Relaxed surfaces of BeGe3Zr2Se (P4/nmm)

Miller indices refer to the conventional cell with roughly a = 3.7 Å, c = 17.6 Å. A slab's termination, or an adsorbate's site, needn't be the most stable one. Unless it was free, the lattice is the bulk crystal's, which may come from another functional.

A (001) slab (2 Be, 6 Ge, 2 Se and 4 Zr atoms), relaxed in r2SCAN:
14
Lattice="3.7337 0 0 0 3.7337 0 0 0 30.3069" pbc="T T F"
Se 2.8 2.8 7.39
Zr 0.933 0.933 8.467
Ge 2.8 0.933 10.627
Ge 0.933 2.8 10.627
Zr 2.8 2.8 12.828
Ge 0.933 0.933 13.7
Be 2.8 0.933 15.153
Be 0.933 2.8 15.153
Ge 2.8 2.8 16.607
Zr 0.933 0.933 17.479
Ge 2.8 0.933 19.68
Ge 0.933 2.8 19.68
Zr 2.8 2.8 21.84
Se 0.933 0.933 22.917

A (113) slab (10 Be, 30 Ge, 10 Se and 20 Zr atoms), relaxed in r2SCAN:
70
Lattice="5.2803 0 0 2.6401 19.0585 0 0 0 26.2475" pbc="T T F"
Ge 5.28 18.658 7.615
Ge 1.325 2.964 7.751
Ge 3.955 2.964 7.751
Se 2.64 6.317 7.752
Zr 5.28 5.468 7.864
Zr 5.28 0.327 8.167
Be 4.024 16.878 8.417
Be 6.537 16.878 8.417
Se 5.28 8.251 8.642
Ge 5.28 14.924 8.578
Ge 3.951 11.651 8.72
Ge 6.61 11.651 8.72
Zr 2.64 14.197 8.74
Zr 2.64 9.035 9.172
Zr 2.64 4.425 9.962
Ge 2.64 17.505 10.141
Ge 1.313 1.902 10.157
Ge 3.968 1.902 10.157
Se 5.28 5.298 10.432
Zr 5.28 18.396 10.527
Be 4.103 15.744 10.636
Be 6.457 15.744 10.636
Zr 5.28 13.153 10.937
Se 2.64 7.151 11.115
Ge 3.958 10.603 11.159
Ge 6.602 10.603 11.159
Ge 2.64 13.981 11.354
Zr 5.28 8.027 11.49
Zr 5.28 3.32 12.353
Ge 5.28 16.539 12.524
Ge 1.32 0.789 12.637
Ge 3.96 0.789 12.637
Se 2.64 4.214 12.712
Zr 2.64 17.294 12.932
Be 4.012 14.67 13.124
Be 6.548 14.67 13.124
Zr 2.64 12.045 13.316
Se 5.28 6.067 13.535
Ge 1.32 9.492 13.611
Ge 3.96 9.492 13.611
Ge 5.28 12.8 13.724
Zr 2.64 6.961 13.895
Zr 2.64 2.254 14.758
Ge 2.64 15.359 14.894
Se 5.28 3.13 15.133
Ge 3.958 18.737 15.088
Ge 6.602 18.737 15.088
Zr 5.28 16.186 15.31
Be 4.103 13.595 15.612
Be 6.457 13.595 15.612
Zr 5.28 10.944 15.721
Se 2.64 4.983 15.816
Ge 1.327 8.379 16.09
Ge 3.953 8.379 16.09
Ge 2.64 11.834 16.106
Zr 5.28 5.856 16.285
Zr 5.28 1.246 17.075
Zr 2.64 15.142 17.507
Ge 3.951 17.688 17.527
Ge 6.61 17.688 17.527
Se 2.64 2.03 17.605
Ge 5.28 14.415 17.67
Be 4.024 12.462 17.831
Be 6.537 12.462 17.831
Zr 2.64 9.954 18.08
Zr 2.64 4.813 18.384
Se 5.28 3.964 18.496
Ge 1.315 7.317 18.497
Ge 3.965 7.317 18.497
Ge 5.28 10.681 18.633

A (112) slab (10 Be, 30 Ge, 10 Se and 20 Zr atoms), relaxed in r2SCAN with the first 23 atoms held:
70
Lattice="5.2803 0 0 0 18.1211 0 0 0 27.0402" pbc="T T F"
Zr 0 17.645 11.376
Be 1.32 15.044 11.964
Be 3.96 15.044 11.964
Zr 0 12.443 12.551
Zr 2.64 3.709 12.651
Ge 2.64 13.28 12.806
Se 0 4.629 12.931
Ge 1.32 9.958 13.174
Ge 3.96 9.958 13.174
Ge 1.32 1.239 13.278
Ge 3.96 1.239 13.278
Se 2.64 6.569 13.522
Ge 0 16.039 13.647
Zr 0 7.489 13.802
Zr 2.64 16.876 13.902
Be 1.32 14.275 14.489
Be 3.96 14.275 14.489
Zr 2.64 11.673 15.077
Zr 0 2.939 15.176
Ge 0 12.51 15.332
Se 2.64 3.859 15.456
Ge 1.32 9.189 15.7
Ge 3.96 9.189 15.7
Se 0 6.104 7.743
Zr 0 14.078 7.735
Ge 2.64 14.926 7.672
Zr 2.64 5.267 7.953
Ge 1.322 11.529 8.032
Ge 3.959 11.529 8.032
Ge 1.317 2.766 8.129
Ge 3.963 2.766 8.129
Se 2.64 8.131 8.376
Ge 0 17.514 8.38
Zr 0 8.981 8.807
Zr 2.64 0.192 8.893
Be 1.303 15.829 9.432
Be 3.977 15.829 9.432
Zr 2.64 13.265 10.07
Zr 0 4.502 10.162
Ge 0 14.029 10.33
Se 2.64 5.417 10.519
Ge 1.321 10.756 10.572
Ge 3.959 10.756 10.572
Ge 1.322 2.009 10.656
Ge 3.959 2.009 10.656
Se 0 7.345 10.985
Ge 2.64 16.793 11.125
Zr 2.64 8.253 11.234
Ge 1.319 0.458 15.879
Ge 3.961 0.458 15.879
Se 0 5.778 15.93
Ge 2.64 15.284 16.125
Zr 2.64 6.713 16.266
Zr 0 16.091 16.418
Be 1.378 13.497 17.002
Be 3.902 13.497 17.002
Zr 0 10.945 17.527
Zr 2.64 2.282 17.629
Se 0 3.117 18.047
Ge 2.64 11.444 18.009
Ge 1.326 8.437 18.264
Ge 3.954 8.437 18.264
Ge 1.317 17.9 18.439
Ge 3.964 17.9 18.439
Zr 0 5.959 18.5
Se 2.64 5.129 18.715
Zr 2.64 15.375 18.727
Ge 0 14.484 18.873
Be 1.578 12.981 19.237
Be 3.703 12.981 19.237

A (102) slab (6 Be, 18 Ge, 6 Se and 12 Zr atoms), relaxed in r2SCAN:
42
Lattice="3.7337 0 0 0 18.8747 0 0 0 24.7138" pbc="T T F"
Se 2.8 4.557 7.645
Ge 2.8 13.885 7.596
Ge 2.8 9.727 7.872
Ge 2.8 0.731 7.956
Be 0.933 14.78 8.297
Zr 0.933 11.971 8.846
Zr 0.933 2.967 8.946
Zr 2.8 7.039 9.021
Zr 2.8 16.821 8.978
Ge 0.933 9.165 9.529
Ge 0.933 0.115 9.586
Be 2.8 14.087 9.91
Se 0.933 5.534 10.313
Ge 0.933 15.537 10.484
Ge 2.8 11.981 10.876
Se 2.8 2.975 11.039
Ge 2.8 8.41 11.48
Be 0.933 13.355 11.482
Ge 2.8 18.207 11.51
Zr 0.933 1.36 12.334
Zr 0.933 10.452 12.262
Zr 2.8 5.697 12.38
Zr 2.8 15.481 12.452
Ge 0.933 7.725 13.204
Be 2.8 12.577 13.231
Ge 0.933 17.522 13.234
Se 0.933 4.083 13.675
Ge 0.933 13.951 13.838
Ge 2.8 10.396 14.23
Se 2.8 1.523 14.401
Be 0.933 11.845 14.804
Ge 2.8 6.943 15.128
Ge 2.8 16.767 15.184
Zr 0.933 0.018 15.693
Zr 0.933 9.112 15.736
Zr 2.8 4.09 15.767
Zr 2.8 13.961 15.867
Be 2.8 11.152 16.417
Ge 0.933 6.326 16.758
Ge 0.933 16.205 16.842
Se 0.933 2.501 17.069
Ge 0.933 12.048 17.118

A (223) slab (16 Be, 48 Ge, 16 Se and 32 Zr atoms), relaxed in r2SCAN with the first 43 atoms held:
112
Lattice="5.2803 0 0 2.6401 35.5627 0 0 0 25.0918" pbc="T T F"
Zr 2.64 18.864 10.59
Zr 2.64 31.834 10.845
Se 2.64 8.556 10.943
Ge 5.28 32.687 11.04
Ge 1.32 3.223 11.079
Ge 3.96 3.223 11.079
Zr 5.28 9.494 11.157
Be 1.32 16.311 11.361
Be 3.96 16.311 11.361
Zr 5.28 23.129 11.564
Ge 3.96 29.4 11.643
Ge 6.6 29.4 11.643
Ge 2.64 35.499 11.682
Se 2.64 24.067 11.778
Zr 2.64 0.789 11.877
Zr 2.64 13.758 12.132
Se 5.28 26.043 12.23
Ge 5.28 14.611 12.326
Ge 3.96 20.71 12.366
Ge 6.6 20.71 12.366
Zr 2.64 26.981 12.444
Be 3.96 33.799 12.648
Be 6.6 33.799 12.648
Zr 5.28 5.054 12.851
Ge 1.32 11.325 12.93
Ge 3.96 11.325 12.93
Ge 2.64 17.423 12.969
Se 2.64 5.991 13.065
Zr 5.28 18.276 13.164
Zr 5.28 31.246 13.418
Se 5.28 7.968 13.517
Ge 2.64 32.099 13.613
Ge 1.32 2.635 13.653
Ge 3.96 2.635 13.653
Zr 2.64 8.906 13.731
Be 1.32 15.723 13.935
Be 3.96 15.723 13.935
Zr 2.64 22.541 14.138
Ge 3.96 28.812 14.217
Ge 6.6 28.812 14.217
Ge 5.28 34.911 14.256
Se 5.28 23.479 14.352
Zr 5.28 0.201 14.451
Ge 2.64 18.598 7.69
Se 2.64 7.062 7.783
Be 4.218 34.77 7.808
Be 6.342 34.77 7.808
Ge 1.314 12.522 7.868
Ge 3.966 12.522 7.868
Zr 5.28 6.271 8.064
Zr 5.28 19.306 8.174
Se 5.28 9.148 8.296
Ge 2.64 33.303 8.288
Ge 1.316 3.795 8.471
Ge 3.964 3.795 8.471
Zr 5.28 32.406 8.478
Zr 2.64 10.017 8.677
Be 1.381 16.991 8.807
Be 3.899 16.991 8.807
Ge 2.64 0.85 8.904
Se 5.28 24.594 9.002
Ge 3.956 29.903 9.034
Ge 6.604 29.903 9.034
Zr 2.64 23.763 9.258
Zr 5.28 1.337 9.36
Ge 2.64 15.185 9.452
Zr 5.28 14.401 9.613
Se 2.64 26.624 9.573
Ge 3.966 21.322 9.675
Ge 6.595 21.322 9.675
Zr 5.28 27.465 9.961
Be 4.018 34.409 10.074
Be 6.543 34.409 10.074
Zr 2.64 5.659 10.327
Ge 1.324 11.926 10.349
Ge 3.957 11.926 10.349
Ge 5.28 17.953 10.424
Se 5.28 6.614 10.613
Zr 5.28 13.182 14.65
Se 2.64 25.416 14.674
Ge 2.64 14.083 14.866
Ge 3.964 20.108 14.944
Ge 6.597 20.108 14.944
Zr 5.28 26.363 14.971
Zr 2.64 4.524 15.347
Be 3.949 33.206 15.252
Be 6.611 33.206 15.252
Ge 1.323 10.715 15.617
Ge 3.957 10.715 15.617
Se 5.28 5.383 15.732
Zr 2.64 17.636 15.68
Ge 5.28 16.864 15.847
Zr 2.64 30.749 15.936
Zr 5.28 8.267 16.034
Ge 1.324 2.055 16.282
Ge 3.956 2.055 16.282
Se 2.64 7.436 16.281
Ge 5.28 31.581 16.398
Be 1.242 15.037 16.466
Be 4.038 15.037 16.466
Zr 5.28 22.015 16.619
Ge 3.961 28.253 16.797
Ge 6.6 28.253 16.797
Zr 5.28 35.089 16.827
Se 2.64 22.885 16.995
Ge 2.64 34.243 16.965
Zr 2.64 12.726 17.109
Zr 2.64 25.763 17.218
Ge 3.954 19.513 17.428
Ge 6.606 19.513 17.428
Se 5.28 24.976 17.518
Ge 5.28 13.424 17.579

A (223) slab (16 Be, 48 Ge, 16 Se and 32 Zr atoms), relaxed in r2SCAN with the first 46 atoms held:
112
Lattice="5.2803 0 0 2.6401 35.5627 0 0 0 25.8113" pbc="T T F"
Se 2.64 8.556 10.943
Ge 5.28 32.687 11.04
Ge 1.32 3.223 11.079
Ge 3.96 3.223 11.079
Zr 5.28 9.494 11.157
Be 1.32 16.311 11.361
Be 3.96 16.311 11.361
Zr 5.28 23.129 11.564
Ge 3.96 29.4 11.643
Ge 6.6 29.4 11.643
Ge 2.64 35.499 11.682
Se 2.64 24.067 11.778
Zr 2.64 0.789 11.877
Zr 2.64 13.758 12.132
Se 5.28 26.043 12.23
Ge 5.28 14.611 12.326
Ge 3.96 20.71 12.366
Ge 6.6 20.71 12.366
Zr 2.64 26.981 12.444
Be 3.96 33.799 12.648
Be 6.6 33.799 12.648
Zr 5.28 5.054 12.851
Ge 1.32 11.325 12.93
Ge 3.96 11.325 12.93
Ge 2.64 17.423 12.969
Se 2.64 5.991 13.065
Zr 5.28 18.276 13.164
Zr 5.28 31.246 13.418
Se 5.28 7.968 13.517
Ge 2.64 32.099 13.613
Ge 1.32 2.635 13.653
Ge 3.96 2.635 13.653
Zr 2.64 8.906 13.731
Be 1.32 15.723 13.935
Be 3.96 15.723 13.935
Zr 2.64 22.541 14.138
Ge 3.96 28.812 14.217
Ge 6.6 28.812 14.217
Ge 5.28 34.911 14.256
Se 5.28 23.479 14.352
Zr 5.28 0.201 14.451
Zr 5.28 13.17 14.705
Se 2.64 25.455 14.804
Ge 2.64 14.023 14.9
Ge 3.96 20.122 14.939
Ge 6.6 20.122 14.939
Se 2.64 7.052 7.778
Be 4.22 34.778 7.805
Be 6.341 34.778 7.805
Zr 5.28 6.254 8.054
Se 5.28 9.244 8.227
Ge 2.64 33.317 8.289
Ge 1.316 3.795 8.45
Ge 3.964 3.795 8.45
Zr 5.28 32.408 8.477
Zr 2.64 9.89 8.799
Ge 2.64 0.86 8.902
Se 5.28 24.528 9.007
Ge 3.956 29.905 9.032
Ge 6.604 29.905 9.032
Be 4.218 16.722 9.094
Be 6.343 16.722 9.094
Zr 2.64 23.71 9.259
Zr 5.28 1.339 9.357
Ge 2.64 15.238 9.543
Se 2.64 26.604 9.576
Zr 5.28 14.358 9.727
Ge 3.961 21.25 9.74
Ge 6.6 21.25 9.74
Zr 5.28 27.46 9.962
Be 4.028 34.417 10.074
Be 6.532 34.417 10.074
Ge 1.331 11.912 10.223
Ge 3.95 11.912 10.223
Ge 5.28 18.34 10.207
Zr 2.64 5.64 10.324
Se 5.28 6.61 10.588
Zr 2.64 18.818 10.646
Zr 2.64 31.851 10.835
Zr 5.28 26.375 14.999
Zr 2.64 4.531 15.344
Be 3.942 33.211 15.251
Be 6.618 33.211 15.251
Ge 1.324 10.754 15.523
Ge 3.956 10.754 15.523
Ge 5.28 16.829 15.485
Se 5.28 5.387 15.726
Zr 2.64 17.648 15.692
Zr 2.64 30.756 15.939
Se 2.64 7.364 16.183
Zr 5.28 8.311 16.193
Ge 1.324 2.048 16.288
Ge 3.956 2.048 16.288
Ge 5.28 31.592 16.398
Be 1.31 15.115 16.519
Be 3.97 15.115 16.519
Zr 5.28 22.011 16.631
Ge 3.96 28.277 16.821
Ge 6.6 28.277 16.821
Zr 5.28 35.085 16.83
Se 2.64 22.881 17.012
Ge 2.64 34.252 16.968
Zr 2.64 12.703 17.271
Zr 2.64 25.801 17.312
Ge 3.964 19.529 17.549
Ge 6.597 19.529 17.549
Se 5.28 24.991 17.565
Ge 5.28 13.498 17.741
Ge 1.312 10.247 18.011
Ge 3.968 10.247 18.011
Zr 5.28 17.011 18.072
Ge 2.64 16.147 18.202
